Relaxed structures from a DFT study of Mg on Al's site at the 1/2⟨110⟩ 60° dislocation in Al (Fm-3m)

They can include metastable forms and reference structures, such as a clean host or a free molecule. Learned potentials proposed many of the starting structures, and made any amorphous part.

The defect in the dipole's cell (Al629Mg), relaxed in PBEsol with the first 426 atoms held:
630
Lattice="43.3893 0 -0.7098 1.2841 27.7781 0.7352 0 0 8.5178" pbc="T T T"
Al 42.283 10.453 -0.291
Al 39.009 12.646 -0.262
Al 24.313 5.518 -0.17
Al 40.767 8.048 -0.192
Al 37.442 10.248 -0.186
Al 37.671 3.33 -0.068
Al 29.294 5.449 -0.14
Al 34.268 5.519 -0.109
Al 39.254 5.678 -0.104
Al 26.018 7.792 -0.125
Al 30.944 7.769 -0.119
Al 21.109 7.94 -0.125
Al 35.867 7.873 -0.133
Al 27.684 10.086 -0.096
Al 32.569 10.109 -0.125
Al 22.811 10.21 -0.08
Al 41.154 1.187 -0.003
Al 42.734 3.523 -0.03
Al 2.209 8.272 0.344
Al 3.698 10.674 0.251
Al 0.896 5.864 0.652
Al 2.873 1.386 0.794
Al 4.491 3.717 0.83
Al 44.328 24.488 0.819
Al 40.845 26.63 0.753
Al 41.233 19.77 0.943
Al 42.745 22.14 0.854
Al 8.019 1.49 0.991
Al 42.991 15.171 1.014
Al 18.273 1.177 1.109
Al 13.153 1.408 1.09
Al 9.747 3.768 1.118
Al 6.125 5.994 1.135
Al 41.42 12.756 1.096
Al 20.053 3.373 1.179
Al 14.944 3.61 1.175
Al 21.814 5.596 1.242
Al 43.195 8.152 1.166
Al 39.868 10.345 1.187
Al 36.594 12.546 1.214
Al 35.153 3.246 1.332
Al 26.805 5.466 1.262
Al 31.78 5.468 1.298
Al 36.758 5.592 1.316
Al 16.768 5.804 1.251
Al 41.759 5.77 1.322
Al 11.492 6.012 1.274
Al 28.48 7.762 1.299
Al 33.406 7.808 1.298
Al 23.559 7.853 1.292
Al 18.676 8.045 1.302
Al 38.322 7.954 1.264
Al 13.914 8.303 1.338
Al 25.244 10.131 1.331
Al 30.127 10.079 1.312
Al 35.008 10.167 1.269
Al 38.609 1.086 1.392
Al 40.196 3.424 1.367
Al 9.278 8.399 1.398
Al 20.391 10.314 1.353
Al 15.6 10.571 1.396
Al 22.07 12.585 1.393
Al 17.28 12.84 1.433
Al 10.841 10.766 1.463
Al 12.485 13.056 1.479
Al 18.94 15.113 1.468
Al 14.131 15.335 1.505
Al 9.285 15.421 1.545
Al 15.8 17.611 1.541
Al 2.543 26.828 1.519
Al 4.59 8.361 1.597
Al 6.091 10.733 1.584
Al 7.673 13.087 1.55
Al 4.438 15.35 1.617
Al 1.169 17.57 1.647
Al 6.042 17.709 1.586
Al 10.927 17.733 1.557
Al 2.744 19.945 1.594
Al 17.502 19.881 1.586
Al 12.593 20.028 1.586
Al 7.667 20.05 1.58
Al 4.342 22.299 1.57
Al 14.298 22.302 1.631
Al 9.317 22.37 1.6
Al 5.97 24.639 1.578
Al 7.621 26.969 1.622
Al 2.851 12.971 1.67
Al 16.026 24.549 1.694
Al 10.992 24.67 1.651
Al 12.698 26.944 1.728
Al 1.298 10.569 1.763
Al 17.784 26.762 1.766
Al 1.9 3.621 2.147
Al 0.314 1.288 2.159
Al 3.465 5.945 2.217
Al 41.802 24.394 2.223
Al 43.389 26.731 2.198
Al 5.437 1.463 2.298
Al 43.678 19.864 2.326
Al 7.12 3.751 2.441
Al 43.83 12.869 2.449
Al 42.132 17.473 2.403
Al 15.714 1.298 2.523
Al 10.59 1.477 2.476
Al 42.283 10.453 2.548
Al 40.58 15.061 2.495
Al 17.508 3.488 2.596
Al 12.357 3.721 2.583
Al 40.767 8.048 2.648
Al 39.009 12.646 2.577
Al 29.294 5.449 2.7
Al 24.312 5.518 2.669
Al 34.268 5.519 2.73
Al 19.304 5.694 2.663
Al 39.254 5.678 2.736
Al 14.176 5.92 2.684
Al 8.78 6.023 2.666
Al 26.018 7.792 2.714
Al 30.943 7.769 2.72
Al 21.109 7.94 2.714
Al 35.867 7.873 2.706
Al 16.274 8.166 2.736
Al 27.684 10.086 2.743
Al 32.569 10.109 2.714
Al 37.442 10.248 2.653
Al 41.154 1.187 2.837
Al 37.671 3.33 2.771
Al 42.734 3.523 2.809
Al 11.592 8.408 2.785
Al 22.811 10.21 2.76
Al 17.988 10.436 2.791
Al 13.221 10.698 2.846
Al 19.672 12.708 2.832
Al 6.946 8.365 2.88
Al 8.466 10.761 2.934
Al 14.886 12.964 2.875
Al 10.078 13.096 2.929
Al 16.541 15.235 2.907
Al 11.711 15.399 2.942
Al 18.22 17.507 2.947
Al 5.264 13.044 3.023
Al 6.861 15.402 2.995
Al 3.602 17.651 3.031
Al 8.484 17.739 2.988
Al 13.367 17.689 2.969
Al 5.204 20.01 3.003
Al 15.051 19.967 3.008
Al 10.131 20.057 3.002
Al 1.852 22.226 2.984
Al 6.83 22.35 3.002
Al 11.806 22.353 3.037
Al 3.457 24.572 2.968
Al 8.481 24.676 3.034
Al 5.082 26.911 2.983
Al 3.698 10.674 3.091
Al 2.017 15.271 3.087
Al 16.796 22.224 3.058
Al 18.557 24.448 3.121
Al 13.506 24.626 3.097
Al 10.161 26.978 3.105
Al 2.209 8.272 3.184
Al 15.237 26.868 3.173
Al 0.896 5.864 3.491
Al 2.873 1.386 3.633
Al 40.845 26.63 3.592
Al 4.491 3.717 3.669
Al 42.745 22.14 3.694
Al 44.328 24.488 3.658
Al 8.019 1.49 3.83
Al 41.233 19.77 3.782
Al 18.273 1.177 3.948
Al 13.153 1.408 3.929
Al 41.42 12.756 3.935
Al 42.991 15.171 3.853
Al 20.053 3.373 4.018
Al 14.944 3.61 4.014
Al 9.747 3.768 3.958
Al 6.125 5.994 3.974
Al 43.195 8.152 4.005
Al 39.868 10.345 4.027
Al 26.805 5.466 4.102
Al 31.78 5.468 4.137
Al 21.814 5.596 4.082
Al 16.768 5.804 4.09
Al 11.492 6.012 4.114
Al 28.48 7.762 4.138
Al 33.406 7.808 4.137
Al 23.559 7.853 4.131
Al 18.676 8.045 4.142
Al 38.322 7.954 4.104
Al 35.008 10.167 4.108
Al 36.594 12.546 4.053
Al 38.609 1.086 4.231
Al 35.153 3.246 4.171
Al 40.196 3.424 4.206
Al 36.758 5.592 4.155
Al 41.759 5.77 4.161
Al 13.914 8.303 4.177
Al 9.278 8.399 4.238
Al 25.244 10.131 4.17
Al 30.127 10.079 4.152
Al 20.391 10.314 4.192
Al 15.6 10.571 4.235
Al 22.07 12.585 4.233
Al 10.841 10.766 4.302
Al 17.28 12.84 4.272
Al 12.485 13.056 4.318
Al 18.94 15.113 4.308
Al 14.131 15.335 4.344
Al 4.59 8.361 4.436
Al 6.091 10.733 4.423
Al 7.673 13.087 4.389
Al 9.285 15.421 4.384
Al 15.8 17.611 4.38
Al 6.042 17.709 4.425
Al 10.927 17.733 4.397
Al 2.744 19.945 4.433
Al 17.502 19.881 4.426
Al 12.593 20.028 4.425
Al 7.667 20.05 4.419
Al 4.342 22.299 4.409
Al 9.317 22.37 4.44
Al 5.97 24.639 4.417
Al 2.543 26.828 4.358
Al 2.851 12.971 4.509
Al 4.438 15.35 4.456
Al 1.169 17.57 4.487
Al 14.298 22.302 4.47
Al 16.026 24.549 4.533
Al 10.992 24.67 4.49
Al 7.621 26.969 4.461
Al 1.298 10.569 4.602
Al 17.784 26.762 4.605
Al 12.698 26.944 4.567
Al 0.314 1.288 4.998
Al 1.9 3.621 4.986
Al 43.389 26.731 5.037
Al 5.437 1.463 5.137
Al 3.465 5.945 5.056
Al 41.802 24.394 5.062
Al 42.132 17.473 5.243
Al 43.678 19.864 5.165
Al 10.59 1.477 5.316
Al 7.12 3.751 5.281
Al 43.83 12.869 5.289
Al 40.58 15.061 5.334
Al 15.714 1.298 5.362
Al 17.508 3.488 5.436
Al 12.357 3.721 5.422
Al 42.283 10.453 5.387
Al 39.009 12.646 5.417
Al 29.294 5.449 5.539
Al 24.312 5.518 5.508
Al 19.304 5.694 5.502
Al 14.176 5.92 5.523
Al 8.78 6.023 5.506
Al 35.867 7.873 5.545
Al 40.767 8.048 5.487
Al 37.442 10.248 5.493
Al 37.671 3.33 5.61
Al 42.734 3.523 5.648
Al 34.268 5.519 5.57
Al 39.254 5.678 5.575
Al 26.018 7.792 5.553
Al 30.944 7.769 5.56
Al 21.109 7.94 5.553
Al 16.274 8.166 5.576
Al 11.592 8.408 5.624
Al 27.684 10.086 5.582
Al 32.569 10.109 5.554
Al 22.811 10.21 5.599
Al 17.988 10.436 5.63
Al 41.154 1.187 5.676
Al 6.946 8.365 5.72
Al 13.221 10.698 5.685
Al 19.672 12.708 5.671
Al 14.886 12.964 5.714
Al 16.541 15.235 5.746
Al 8.466 10.761 5.773
Al 10.078 13.096 5.768
Al 6.861 15.402 5.835
Al 11.711 15.399 5.781
Al 18.22 17.507 5.787
Al 8.484 17.739 5.827
Al 13.367 17.689 5.809
Al 5.204 20.01 5.842
Al 15.051 19.967 5.847
Al 10.131 20.057 5.841
Al 1.852 22.226 5.823
Al 6.83 22.35 5.841
Al 3.457 24.572 5.807
Al 5.082 26.911 5.823
Al 3.698 10.674 5.93
Al 5.264 13.044 5.863
Al 2.017 15.271 5.926
Al 3.602 17.651 5.871
Al 16.796 22.224 5.897
Al 11.806 22.353 5.877
Al 13.506 24.626 5.936
Al 8.481 24.676 5.873
Al 10.161 26.978 5.945
Al 2.209 8.272 6.023
Al 18.557 24.448 5.96
Al 15.237 26.868 6.012
Al 0.896 5.864 6.33
Al 40.845 26.63 6.432
Al 2.873 1.386 6.472
Al 4.491 3.717 6.508
Al 42.745 22.14 6.533
Al 44.328 24.488 6.497
Al 41.233 19.77 6.622
Al 8.019 1.49 6.669
Al 42.991 15.171 6.692
Al 18.273 1.177 6.787
Al 13.153 1.408 6.769
Al 9.747 3.768 6.797
Al 6.125 5.994 6.814
Al 43.195 8.152 6.845
Al 41.42 12.756 6.775
Al 20.053 3.373 6.858
Al 14.944 3.61 6.853
Al 26.805 5.466 6.941
Al 21.814 5.596 6.921
Al 16.768 5.804 6.929
Al 38.322 7.954 6.943
Al 35.008 10.167 6.948
Al 39.868 10.345 6.866
Al 36.594 12.546 6.893
Al 35.153 3.246 7.01
Al 40.196 3.424 7.046
Al 31.78 5.468 6.976
Al 36.758 5.592 6.995
Al 41.759 5.77 7
Al 11.493 6.012 6.953
Al 28.48 7.762 6.977
Al 33.406 7.808 6.976
Al 23.559 7.853 6.971
Al 18.676 8.045 6.981
Al 13.914 8.303 7.016
Al 25.244 10.131 7.01
Al 30.127 10.079 6.991
Al 20.391 10.314 7.032
Al 38.609 1.086 7.071
Al 9.278 8.399 7.077
Al 15.6 10.571 7.074
Al 10.841 10.766 7.142
Al 22.07 12.585 7.072
Al 17.28 12.84 7.112
Al 18.94 15.113 7.147
Al 7.673 13.087 7.228
Al 12.485 13.056 7.157
Al 14.131 15.335 7.183
Al 9.285 15.421 7.223
Al 15.8 17.611 7.219
Al 10.927 17.733 7.236
Al 4.342 22.299 7.248
Al 2.543 26.828 7.197
Al 4.59 8.361 7.275
Al 6.091 10.733 7.262
Al 2.851 12.971 7.348
Al 4.438 15.35 7.295
Al 1.169 17.57 7.326
Al 6.042 17.709 7.265
Al 2.744 19.945 7.273
Al 17.502 19.881 7.265
Al 12.593 20.028 7.264
Al 7.667 20.05 7.258
Al 14.298 22.302 7.31
Al 9.317 22.37 7.279
Al 5.97 24.639 7.256
Al 10.992 24.67 7.33
Al 7.621 26.969 7.301
Al 1.298 10.569 7.442
Al 16.026 24.549 7.372
Al 17.784 26.762 7.445
Al 12.698 26.944 7.406
Al 0.314 1.288 7.838
Al 1.9 3.621 7.826
Al 3.465 5.945 7.895
Al 41.802 24.394 7.901
Al 43.389 26.731 7.876
Al 5.437 1.463 7.977
Al 43.678 19.864 8.005
Al 7.12 3.751 8.12
Al 43.83 12.869 8.128
Al 42.132 17.473 8.082
Al 15.714 1.298 8.202
Al 10.59 1.477 8.155
Al 40.58 15.061 8.174
Al 17.508 3.488 8.275
Al 12.357 3.721 8.262
Al 19.304 5.694 8.341
Al 8.78 6.023 8.345
Al 14.176 5.92 8.362
Al 16.274 8.166 8.415
Al 11.592 8.408 8.464
Al 17.988 10.436 8.47
Al 13.221 10.698 8.524
Al 19.672 12.708 8.511
Al 6.946 8.365 8.559
Al 8.466 10.761 8.613
Al 14.886 12.964 8.553
Al 10.078 13.096 8.607
Al 16.541 15.235 8.586
Al 11.711 15.399 8.621
Al 18.22 17.507 8.626
Al 13.367 17.689 8.648
Al 3.457 24.572 8.647
Al 5.264 13.044 8.702
Al 6.861 15.402 8.674
Al 3.602 17.651 8.71
Al 8.484 17.739 8.667
Al 5.204 20.01 8.681
Al 15.051 19.967 8.687
Al 10.131 20.057 8.68
Al 1.852 22.226 8.663
Al 16.796 22.224 8.737
Al 6.83 22.35 8.681
Al 11.806 22.353 8.716
Al 8.481 24.676 8.713
Al 5.082 26.911 8.662
Al 2.017 15.271 8.766
Al 18.557 24.448 8.8
Al 13.506 24.626 8.776
Al 10.161 26.978 8.784
Al 15.237 26.868 8.852
Al 25.906 0.885 -0.27
Al 20.821 1.064 -0.306
Al 30.986 0.848 -0.161
Al 27.619 3.151 -0.19
Al 22.581 3.276 -0.234
Al 34.176 12.465 -0.155
Al 36.066 0.99 -0.057
Al 32.638 3.18 -0.117
Al 29.326 12.392 -0.084
Al 30.946 14.713 -0.087
Al 24.478 12.485 -0.043
Al 26.125 14.761 -0.017
Al 29.36 19.317 0.08
Al 27.023 21.82 0.205
Al 32.499 21.828 0.334
Al 28.839 24.06 0.333
Al 23.644 24.225 0.286
Al 25.44 26.428 0.369
Al 30.583 26.33 0.472
Al 34.115 24.105 0.638
Al 35.734 26.433 0.669
Al 37.716 21.956 0.811
Al 39.265 24.297 0.782
Al 39.72 17.364 1.043
Al 23.365 0.963 1.124
Al 38.174 14.948 1.142
Al 36.408 19.547 1.118
Al 28.447 0.841 1.196
Al 25.103 3.199 1.202
Al 34.921 17.14 1.21
Al 33.523 0.904 1.318
Al 30.129 3.142 1.265
Al 31.754 12.408 1.306
Al 33.355 14.767 1.279
Al 26.898 12.418 1.359
Al 28.535 14.709 1.372
Al 23.726 14.86 1.427
Al 30.162 17.016 1.372
Al 31.682 19.454 1.412
Al 25.396 17.129 1.457
Al 20.627 17.386 1.51
Al 27.043 19.411 1.521
Al 22.348 19.658 1.563
Al 24.385 21.912 1.619
Al 19.299 22.125 1.638
Al 29.756 21.774 1.653
Al 26.224 24.118 1.714
Al 21.092 24.336 1.704
Al 28.006 26.354 1.818
Al 22.883 26.533 1.776
Al 31.459 24.051 1.862
Al 33.159 26.347 2.006
Al 35.142 21.875 2.089
Al 38.293 26.53 2.142
Al 36.707 24.197 2.157
Al 40.242 22.049 2.269
Al 38.809 19.664 2.425
Al 20.822 1.064 2.533
Al 37.319 17.246 2.537
Al 25.906 0.887 2.567
Al 27.618 3.151 2.648
Al 22.581 3.276 2.605
Al 35.766 14.844 2.631
Al 30.984 0.846 2.678
Al 32.639 3.177 2.722
Al 34.176 12.464 2.684
Al 32.532 17.079 2.718
Al 34.034 19.452 2.7
Al 36.063 0.989 2.782
Al 29.326 12.39 2.757
Al 24.478 12.485 2.796
Al 30.947 14.709 2.752
Al 26.126 14.762 2.822
Al 27.775 17.036 2.84
Al 21.334 14.984 2.868
Al 23.017 17.258 2.907
Al 29.359 19.364 2.894
Al 24.714 19.53 2.964
Al 19.939 19.775 2.998
Al 27.035 21.815 3.028
Al 21.821 22.018 3.051
Al 23.644 24.223 3.123
Al 32.461 21.818 3.164
Al 28.825 24.059 3.163
Al 25.44 26.43 3.207
Al 20.332 26.647 3.192
Al 30.581 26.318 3.314
Al 34.1 24.091 3.478
Al 35.728 26.428 3.508
Al 37.72 21.953 3.648
Al 39.266 24.296 3.62
Al 39.72 17.364 3.883
Al 28.445 0.841 4.033
Al 23.366 0.963 3.964
Al 25.102 3.198 4.041
Al 38.174 14.948 3.981
Al 34.924 17.136 4.047
Al 36.412 19.542 3.956
Al 30.129 3.142 4.105
Al 31.753 12.408 4.145
Al 33.355 14.767 4.116
Al 33.52 0.902 4.156
Al 26.899 12.418 4.198
Al 28.536 14.71 4.212
Al 30.159 17.022 4.204
Al 31.689 19.439 4.248
Al 23.726 14.861 4.266
Al 25.396 17.13 4.298
Al 20.627 17.387 4.35
Al 27.044 19.41 4.352
Al 22.348 19.659 4.405
Al 29.735 21.764 4.414
Al 24.386 21.911 4.457
Al 19.299 22.125 4.478
Al 26.215 24.122 4.548
Al 21.093 24.337 4.543
Al 22.883 26.533 4.615
Al 31.442 24.026 4.713
Al 28.001 26.359 4.654
Al 33.153 26.341 4.843
Al 35.164 21.869 4.925
Al 36.713 24.199 4.993
Al 38.296 26.531 4.981
Al 40.242 22.048 5.109
Al 38.81 19.665 5.265
Al 25.906 0.884 5.407
Al 20.821 1.064 5.372
Al 22.582 3.275 5.445
Al 37.318 17.247 5.378
Al 30.985 0.847 5.516
Al 27.618 3.15 5.488
Al 34.176 12.465 5.523
Al 35.766 14.843 5.471
Al 34.041 19.442 5.537
Al 36.067 0.991 5.62
Al 32.639 3.179 5.561
Al 29.326 12.39 5.595
Al 24.479 12.485 5.635
Al 30.946 14.711 5.59
Al 32.531 17.071 5.555
Al 26.126 14.762 5.661
Al 21.334 14.984 5.708
Al 27.774 17.039 5.68
Al 23.018 17.259 5.746
Al 29.367 19.346 5.709
Al 24.723 19.533 5.806
Al 19.939 19.775 5.838
Al 27.024 21.823 5.852
Al 21.823 22.019 5.89
Al 32.538 21.812 6.005
Al 28.807 24.077 5.992
Al 23.643 24.225 5.964
Al 25.438 26.429 6.048
Al 20.331 26.648 6.031
Al 30.577 26.327 6.147
Al 34.133 24.107 6.311
Al 35.738 26.435 6.347
Al 37.718 21.955 6.489
Al 39.265 24.296 6.46
Al 39.719 17.365 6.722
Al 23.365 0.962 6.803
Al 38.173 14.948 6.821
Al 36.411 19.545 6.797
Al 28.446 0.843 6.873
Al 30.13 3.142 6.945
Al 25.103 3.198 6.88
Al 34.921 17.138 6.89
Al 33.528 0.909 6.996
Al 26.899 12.416 7.036
Al 31.753 12.409 6.984
Al 33.354 14.767 6.956
Al 30.158 17.012 7.044
Al 28.534 14.71 7.051
Al 23.728 14.864 7.106
Al 25.399 17.137 7.135
Al 31.686 19.422 7.084
Al 20.627 17.386 7.189
Al 27.069 19.436 7.195
Al 22.349 19.659 7.243
Mg 29.791 21.756 7.29
Al 24.391 21.914 7.297
Al 19.299 22.126 7.317
Al 26.222 24.117 7.394
Al 21.093 24.337 7.383
Al 31.514 24.089 7.544
Al 28.003 26.355 7.498
Al 22.883 26.534 7.455
Al 33.175 26.361 7.682
Al 35.15 21.873 7.767
Al 36.708 24.198 7.834
Al 38.294 26.531 7.82
Al 40.242 22.049 7.948
Al 38.809 19.666 8.105
Al 37.317 17.248 8.217
Al 35.766 14.844 8.31
Al 32.529 17.074 8.4
Al 34.032 19.452 8.379
Al 21.334 14.984 8.547
Al 27.771 17.035 8.516
Al 23.018 17.259 8.585
Al 24.723 19.533 8.639
Al 19.939 19.775 8.677
Al 21.823 22.02 8.729
Al 20.331 26.648 8.871
